Relaxed structures from a DFT study of the reaction Ge-O-H* + Hf(NMe2)4 → Ge-O-Hf(NMe2)3* + HNMe2 (next cycle's ligand exchange; following O-H* + GeCl4 → O-GeCl3* + HCl and then O-GeCl3* + H2O → O-GeCl2(OH)* + HCl and then O-GeCl2(OH)* + H2O → O-GeCl(OH)2* + HCl and then O-GeCl(OH)2* + H2O → O-Ge(OH)3* + HCl; the grafted Ge is bonded to one O of the surface) on α-cristobalite SiO2(101) with 4.9 single silanols per nm²

They can include metastable forms and reference structures, such as a clean host or a free molecule. Learned potentials proposed many of the starting structures, and made any amorphous part.

A slab (C6GeH35HfN3O67Si32), relaxed in r2SCAN+rVV10 with the first 40 atoms held:
145
Lattice="12.8567 0 0 -2.0524 12.6918 0 0 0 32.5" pbc="T T F"
H 7.08 2.814 6
H 3.353 5.987 6
H -0.375 9.16 6
H 8.755 12.333 6
H 1.73 0.184 6.474
H 10.859 3.357 6.474
H 7.132 6.53 6.474
H 3.405 9.703 6.474
O 5.86 1.102 7.332
O 2.133 4.275 7.332
O 11.262 7.448 7.332
O 7.535 10.621 7.332
Si 6.589 2.542 7.355
Si 2.862 5.715 7.355
Si -0.866 8.888 7.355
Si 8.264 12.061 7.355
Si 2.254 0.294 7.843
O 9.266 0.518 7.774
Si 11.383 3.467 7.843
O 5.539 3.691 7.774
Si 7.656 6.64 7.843
O 1.812 6.864 7.774
Si 3.929 9.813 7.843
O 10.942 10.037 7.774
O 0 2.816 7.898
O 9.129 5.989 7.898
O 5.402 9.162 7.898
O 1.675 12.335 7.898
Si 5.232 0.017 8.345
O 2.383 1.84 8.29
Si 1.505 3.19 8.345
O 11.512 5.013 8.29
Si 10.634 6.363 8.345
O 7.785 8.186 8.29
Si 6.907 9.536 8.345
O 4.058 11.358 8.29
O 7.806 2.577 8.414
O 4.078 5.75 8.414
O 0.351 8.923 8.414
O 9.48 12.096 8.414
Si 9.106 1.72 8.846
Si 5.383 4.897 8.849
Si 10.772 11.236 8.846
O 10.41 2.672 8.865
O 6.682 5.853 8.861
Si 1.649 8.063 8.853
O 2.95 9.023 8.864
O -0.774 12.185 8.869
O 1.548 3.791 9.845
O 10.691 7.027 9.811
O 6.944 10.208 9.812
O 5.208 0.589 9.86
O 8.894 1.148 10.339
O 1.475 7.462 10.343
O 10.496 10.644 10.32
O 5.24 4.335 10.355
O 9.365 5.261 11.191
O 5.523 8.509 11.181
Si 0.962 3.542 11.327
Si 10.07 6.716 11.26
Si 6.316 9.916 11.261
Si 4.659 0.421 11.371
O 0.23 2.103 11.364
O 1.794 11.728 11.539
O 8.992 7.856 11.636
O 3.701 1.665 11.739
O -0.09 4.722 11.667
O 5.284 11.089 11.673
Si 9.498 1.307 11.831
O -0.294 10.104 11.824
Si 11.09 10.761 11.817
O 10.966 0.659 11.919
Si 5.793 4.575 11.861
Si 1.998 7.658 11.865
O 7.259 3.936 12.075
O 3.482 7.051 12.059
O 5.917 6.143 12.231
O 2.105 9.221 12.247
O 9.622 2.859 12.264
Si 8.814 4.254 12.341
Si 5.013 7.476 12.324
O -1.599 12.303 12.27
O 5.912 0.473 12.397
Si 12.479 0.995 12.381
O 2.143 3.634 12.432
O 11.245 6.763 12.37
O 7.495 9.903 12.366
Si 1.156 10.521 12.41
O 8.509 0.505 12.825
Si 3.496 2.845 12.835
Si -0.31 5.89 12.767
O 0.981 6.86 12.841
Si 8.789 9.012 12.753
O 10.094 9.966 12.819
Si 5.147 12.273 12.763
O 4.76 3.846 12.851
O 9.035 4.966 13.791
O 5.17 8.203 13.778
O 12.552 1.569 13.893
O 1.017 10.853 13.969
H 9.931 4.914 14.153
O -0.697 5.237 14.21
H 6.055 8.183 14.168
O 8.416 8.336 14.186
O 4.921 11.574 14.242
O 3.299 2.275 14.337
H 4.847 10.608 14.254
H 8.758 7.451 14.355
H 0.155 0.994 14.53
H -0.213 4.457 14.497
H 3.983 1.658 14.694
H 9.527 1.761 14.933
H 2.077 1.18 15.048
H 7.543 3.255 15.105
O 4.548 0.148 15.344
O 1.717 0.322 15.354
Ge 1.032 11.91 15.362
H 9.434 0.138 15.62
C 9.145 1.18 15.783
H 6.632 10.549 15.808
N 7.711 1.306 15.919
C 7.301 2.696 16.019
H 6.221 2.774 16.181
H 5.891 9.023 16.334
Hf 4.258 12.587 16.342
H 0.949 9.936 16.487
C 6.118 10.058 16.638
H 9.669 1.539 16.682
O 0.919 10.86 16.753
H 7.796 3.207 16.859
N 4.92 10.772 17.031
H 6.836 9.989 17.469
H 3.499 1.021 17.606
H 3.984 9.066 17.861
N 5.511 0.636 18.059
C 4.27 10.091 18.139
H 3.368 10.623 18.444
C 4.189 1.058 18.451
H 4.192 2.092 18.83
H 7.452 0.441 18.862
H 4.937 10.014 19.011
H 3.774 0.424 19.248
C 6.449 0.762 19.161
H 6.526 1.803 19.511
H 6.151 0.145 20.022

A slab (C6GeH35HfN3O67Si32), relaxed in r2SCAN+rVV10 with the first 40 atoms held:
145
Lattice="12.8567 0 0 -2.0524 12.6918 0 0 0 32.5" pbc="T T F"
H 7.08 2.814 6
H 3.353 5.987 6
H -0.375 9.16 6
H 8.755 12.333 6
H 1.73 0.184 6.474
H 10.859 3.357 6.474
H 7.132 6.53 6.474
H 3.405 9.703 6.474
O 5.86 1.102 7.332
O 2.133 4.275 7.332
O 11.262 7.448 7.332
O 7.535 10.621 7.332
Si 6.589 2.542 7.355
Si 2.862 5.715 7.355
Si -0.866 8.888 7.355
Si 8.264 12.061 7.355
Si 2.254 0.294 7.843
O 9.266 0.518 7.774
Si 11.383 3.467 7.843
O 5.539 3.691 7.774
Si 7.656 6.64 7.843
O 1.812 6.864 7.774
Si 3.929 9.813 7.843
O 10.942 10.037 7.774
O 0 2.816 7.898
O 9.129 5.989 7.898
O 5.402 9.162 7.898
O 1.675 12.335 7.898
Si 5.232 0.017 8.345
O 2.383 1.84 8.29
Si 1.505 3.19 8.345
O 11.512 5.013 8.29
Si 10.634 6.363 8.345
O 7.785 8.186 8.29
Si 6.907 9.536 8.345
O 4.058 11.358 8.29
O 7.806 2.577 8.414
O 4.078 5.75 8.414
O 0.351 8.923 8.414
O 9.48 12.096 8.414
Si 9.106 1.72 8.846
Si 5.383 4.897 8.849
Si 10.772 11.236 8.846
O 10.41 2.672 8.866
O 6.682 5.854 8.861
Si 1.649 8.064 8.855
O 2.95 9.023 8.864
O -0.774 12.185 8.868
O 1.549 3.792 9.844
O 10.686 7.025 9.813
O 6.948 10.209 9.81
O 5.204 0.585 9.862
O 8.893 1.144 10.338
O 1.477 7.469 10.348
O 10.494 10.646 10.32
O 5.243 4.334 10.354
O 9.355 5.268 11.201
O 5.517 8.516 11.176
Si 0.957 3.545 11.324
Si 10.066 6.721 11.263
Si 6.313 9.92 11.256
Si 4.656 0.422 11.373
O 0.224 2.107 11.359
O 8.992 7.865 11.639
O 1.794 11.73 11.555
O 3.7 1.669 11.736
O -0.095 4.726 11.66
O 5.283 11.098 11.659
Si 9.498 1.308 11.83
O -0.297 10.107 11.821
Si 11.089 10.766 11.816
O 10.964 0.658 11.921
Si 5.792 4.58 11.86
Si 1.994 7.662 11.873
O 7.254 3.937 12.086
O 3.481 7.06 12.067
O 5.917 6.149 12.223
O 9.621 2.86 12.257
Si 8.811 4.254 12.347
Si 5.013 7.483 12.323
O 2.097 9.224 12.262
O -1.596 12.309 12.266
O 5.913 0.482 12.395
Si 12.478 0.998 12.378
O 2.135 3.633 12.434
O 11.241 6.765 12.372
O 7.488 9.91 12.366
Si 1.147 10.523 12.422
O 8.508 0.508 12.827
Si 3.493 2.85 12.83
O 4.752 3.856 12.849
Si -0.315 5.889 12.766
O 0.979 6.854 12.841
Si 8.785 9.023 12.753
O 10.089 9.978 12.82
Si 5.146 12.277 12.753
O 9.037 4.949 13.804
O 5.188 8.212 13.774
O 12.553 1.573 13.89
O 0.984 10.861 13.976
H 9.941 4.914 14.15
O -0.709 5.224 14.201
H 6.079 8.187 14.151
O 8.405 8.354 14.188
H 4.867 10.597 14.234
O 4.919 11.565 14.227
O 3.308 2.276 14.334
H 8.785 7.493 14.388
H 0.171 1.003 14.522
H -0.224 4.443 14.485
H 3.992 1.649 14.673
H 9.443 1.85 14.94
H 2.087 1.199 15.04
H 7.396 3.244 15.096
O 4.559 0.14 15.314
O 1.72 0.346 15.356
Ge 1.028 11.915 15.355
H 9.442 0.241 15.666
C 9.094 1.268 15.804
H 6.732 10.663 15.785
N 7.655 1.316 15.933
C 7.163 2.681 16.01
H 6.076 2.7 16.142
H 6.071 9.085 16.255
Hf 4.259 12.539 16.316
C 6.24 10.119 16.595
H 9.594 1.677 16.695
O 0.928 10.816 16.708
H 7.605 3.228 16.857
N 5 10.754 16.997
H 6.953 10.061 17.43
H 3.535 1.158 17.461
H 0.935 11.299 17.541
H 4.093 8.97 17.685
C 4.354 9.977 18.041
N 5.434 0.488 18.056
C 4.154 1.078 18.357
H 3.436 10.464 18.37
H 4.256 2.095 18.768
H 5.011 9.856 18.915
H 7.264 0.051 19.006
H 3.596 0.498 19.113
C 6.287 0.488 19.232
H 6.457 1.507 19.61
H 3.797 12.593 20.055

A slab (C6GeH35HfN3O67Si32), relaxed in r2SCAN+rVV10 with the first 40 atoms held:
145
Lattice="12.8567 0 0 -2.0524 12.6918 0 0 0 32.5" pbc="T T F"
H 7.08 2.814 6
H 3.353 5.987 6
H -0.375 9.16 6
H 8.755 12.333 6
H 1.73 0.184 6.474
H 10.859 3.357 6.474
H 7.132 6.53 6.474
H 3.405 9.703 6.474
O 5.86 1.102 7.332
O 2.133 4.275 7.332
O 11.262 7.448 7.332
O 7.535 10.621 7.332
Si 6.589 2.542 7.355
Si 2.862 5.715 7.355
Si -0.866 8.888 7.355
Si 8.264 12.061 7.355
Si 2.254 0.294 7.843
O 9.266 0.518 7.774
Si 11.383 3.467 7.843
O 5.539 3.691 7.774
Si 7.656 6.64 7.843
O 1.812 6.864 7.774
Si 3.929 9.813 7.843
O 10.942 10.037 7.774
O 0 2.816 7.898
O 9.129 5.989 7.898
O 5.402 9.162 7.898
O 1.675 12.335 7.898
Si 5.232 0.017 8.345
O 2.383 1.84 8.29
Si 1.505 3.19 8.345
O 11.512 5.013 8.29
Si 10.634 6.363 8.345
O 7.785 8.186 8.29
Si 6.907 9.536 8.345
O 4.058 11.358 8.29
O 7.806 2.577 8.414
O 4.078 5.75 8.414
O 0.351 8.923 8.414
O 9.48 12.096 8.414
Si 9.105 1.72 8.844
Si 5.383 4.897 8.848
Si 10.771 11.236 8.845
O 10.41 2.672 8.866
O 6.681 5.854 8.861
Si 1.65 8.064 8.857
O 2.951 9.024 8.863
O -0.774 12.184 8.869
O 1.553 3.799 9.842
O 10.686 7.024 9.813
O 6.961 10.208 9.809
O 5.193 0.566 9.87
O 8.888 1.147 10.336
O 10.484 10.647 10.317
O 5.247 4.331 10.353
O 1.487 7.48 10.356
O 9.345 5.286 11.218
O 5.511 8.541 11.187
Si 0.962 3.553 11.323
Si 10.067 6.732 11.267
Si 6.323 9.936 11.255
Si 4.663 0.431 11.391
O 0.235 2.113 11.354
O 9 7.884 11.637
O 5.307 11.131 11.637
O 1.8 11.75 11.636
O 3.719 1.693 11.734
O -0.094 4.732 11.658
Si 9.511 1.322 11.82
O -0.293 10.112 11.787
Si 11.094 10.773 11.806
O 10.974 0.665 11.891
Si 5.797 4.59 11.856
Si 1.998 7.673 11.884
O 7.254 3.937 12.092
O 3.487 7.077 12.084
O 9.636 2.874 12.238
O 5.929 6.163 12.199
Si 5.023 7.493 12.326
O 2.09 9.232 12.288
O -1.588 12.316 12.251
O 5.94 0.51 12.389
Si 12.483 1.003 12.367
O 2.138 3.646 12.434
Si 8.811 4.257 12.354
O 11.243 6.773 12.374
O 7.494 9.923 12.37
Si 1.126 10.522 12.453
Si 5.169 12.3 12.739
O 8.529 0.535 12.836
Si 3.501 2.87 12.83
Si -0.313 5.894 12.765
O 0.982 6.856 12.844
Si 8.794 9.04 12.753
O 10.1 9.99 12.822
O 4.75 3.889 12.851
O 9.03 4.923 13.825
O 5.225 8.2 13.787
O 12.531 1.569 13.882
O 0.876 10.812 14.009
H 6.121 8.144 14.148
H 9.938 4.9 14.161
O -0.708 5.229 14.201
O 8.41 8.369 14.188
H 4.994 10.606 14.23
O 4.958 11.575 14.207
O 3.329 2.288 14.332
H 8.827 7.531 14.411
H 0.178 1.013 14.506
H -0.22 4.45 14.486
H 3.998 1.621 14.63
H 2.088 1.217 14.989
H 9.13 2.029 15.06
O 4.546 0.108 15.195
O 1.697 0.369 15.291
Ge 0.988 11.922 15.349
H 7.051 3.2 15.366
H 9.33 0.385 15.658
C 8.894 1.357 15.897
N 7.464 1.259 16.097
H 6.504 9.441 16.052
C 6.865 2.576 16.252
Hf 4.151 12.378 16.298
H 5.781 2.507 16.383
H 6.854 11.13 16.432
H 4.251 8.544 16.556
H 9.402 1.751 16.789
C 6.282 10.256 16.758
N 4.864 10.549 16.832
O 0.996 10.993 16.819
H 7.266 3.109 17.126
C 4.103 9.386 17.248
H 3.826 1.506 17.277
H 3.035 9.607 17.276
H 1.64 11.46 17.411
H 6.683 9.952 17.735
N 3.033 12.68 18.041
C 4.163 1.1 18.234
H 4.407 9.045 18.248
H 3.269 0.787 18.793
H 4.625 1.922 18.8
H 4.108 11.308 19.221
C 3.411 12.137 19.34
H 2.531 11.773 19.892
H 5.944 0.206 19.971

A slab (C6GeH35HfN3O67Si32), relaxed in r2SCAN+rVV10 with the first 40 atoms held:
145
Lattice="12.8567 0 0 -2.0524 12.6918 0 0 0 32.5" pbc="T T F"
H 7.08 2.814 6
H 3.353 5.987 6
H -0.375 9.16 6
H 8.755 12.333 6
H 1.73 0.184 6.474
H 10.859 3.357 6.474
H 7.132 6.53 6.474
H 3.405 9.703 6.474
O 5.86 1.102 7.332
O 2.133 4.275 7.332
O 11.262 7.448 7.332
O 7.535 10.621 7.332
Si 6.589 2.542 7.355
Si 2.862 5.715 7.355
Si -0.866 8.888 7.355
Si 8.264 12.061 7.355
Si 2.254 0.294 7.843
O 9.266 0.518 7.774
Si 11.383 3.467 7.843
O 5.539 3.691 7.774
Si 7.656 6.64 7.843
O 1.812 6.864 7.774
Si 3.929 9.813 7.843
O 10.942 10.037 7.774
O 0 2.816 7.898
O 9.129 5.989 7.898
O 5.402 9.162 7.898
O 1.675 12.335 7.898
Si 5.232 0.017 8.345
O 2.383 1.84 8.29
Si 1.505 3.19 8.345
O 11.512 5.013 8.29
Si 10.634 6.363 8.345
O 7.785 8.186 8.29
Si 6.907 9.536 8.345
O 4.058 11.358 8.29
O 7.806 2.577 8.414
O 4.078 5.75 8.414
O 0.351 8.923 8.414
O 9.48 12.096 8.414
Si 9.105 1.72 8.844
Si 5.383 4.897 8.848
Si 10.771 11.236 8.845
O 10.41 2.672 8.866
O 6.681 5.854 8.86
Si 1.65 8.064 8.857
O 2.951 9.024 8.863
O -0.774 12.184 8.868
O 1.553 3.799 9.842
O 10.686 7.024 9.813
O 6.96 10.208 9.809
O 5.194 0.567 9.869
O 8.888 1.147 10.336
O 10.483 10.647 10.317
O 5.248 4.329 10.352
O 1.488 7.481 10.356
O 9.344 5.287 11.22
O 5.512 8.542 11.189
Si 0.962 3.553 11.323
Si 10.067 6.733 11.267
Si 6.324 9.937 11.256
Si 4.664 0.431 11.391
O 0.235 2.113 11.352
O 9.001 7.886 11.637
O 5.308 11.132 11.64
O 1.801 11.75 11.634
O 3.719 1.692 11.735
O -0.093 4.732 11.658
Si 9.511 1.322 11.819
O -0.292 10.113 11.783
Si 11.095 10.773 11.805
O 10.974 0.664 11.891
Si 5.798 4.589 11.855
Si 1.998 7.674 11.885
O 7.254 3.936 12.092
O 3.488 7.078 12.086
O 9.637 2.875 12.236
O 5.929 6.162 12.197
Si 5.024 7.492 12.327
O 2.089 9.233 12.29
O -1.587 12.317 12.25
O 5.941 0.511 12.389
Si 12.483 1.003 12.366
O 2.137 3.643 12.435
Si 8.811 4.257 12.355
O 11.244 6.774 12.374
O 7.495 9.925 12.369
Si 1.126 10.523 12.451
Si 5.17 12.302 12.74
O 8.529 0.536 12.836
Si 3.501 2.869 12.83
Si -0.313 5.894 12.765
O 0.983 6.855 12.844
Si 8.795 9.041 12.753
O 10.102 9.991 12.822
O 4.749 3.889 12.851
O 9.031 4.92 13.827
O 5.228 8.197 13.788
O 12.532 1.571 13.88
O 0.871 10.816 14.005
H 6.125 8.142 14.148
H 9.939 4.898 14.162
O -0.709 5.229 14.2
O 8.411 8.371 14.188
H 4.999 10.612 14.236
O 4.959 11.58 14.21
O 3.331 2.288 14.333
H 8.833 7.537 14.417
H 0.178 1.015 14.505
H -0.22 4.45 14.486
H 4 1.621 14.632
H 2.087 1.219 14.992
H 9.126 2.026 15.079
O 4.545 0.106 15.201
O 1.695 0.372 15.293
Ge 0.984 11.922 15.35
H 7.065 3.207 15.429
H 9.308 0.359 15.615
C 8.894 1.329 15.896
N 7.466 1.249 16.118
H 6.504 9.429 16.054
C 6.889 2.571 16.308
Hf 4.147 12.371 16.305
H 5.806 2.514 16.46
H 4.239 8.539 16.533
H 6.858 11.114 16.45
H 9.426 1.683 16.791
C 6.279 10.24 16.764
N 4.862 10.538 16.826
O 0.982 10.984 16.814
H 7.315 3.082 17.182
C 4.091 9.377 17.229
H 3.809 1.48 17.291
H 3.024 9.604 17.252
H 1.627 11.443 17.411
H 6.669 9.926 17.742
N 3.031 12.665 18.049
C 4.15 1.074 18.246
H 4.386 9.028 18.229
H 3.258 0.75 18.804
H 4.604 1.898 18.816
H 4.129 11.306 19.224
C 3.415 12.119 19.346
H 2.542 11.733 19.892
H 5.93 0.194 19.984
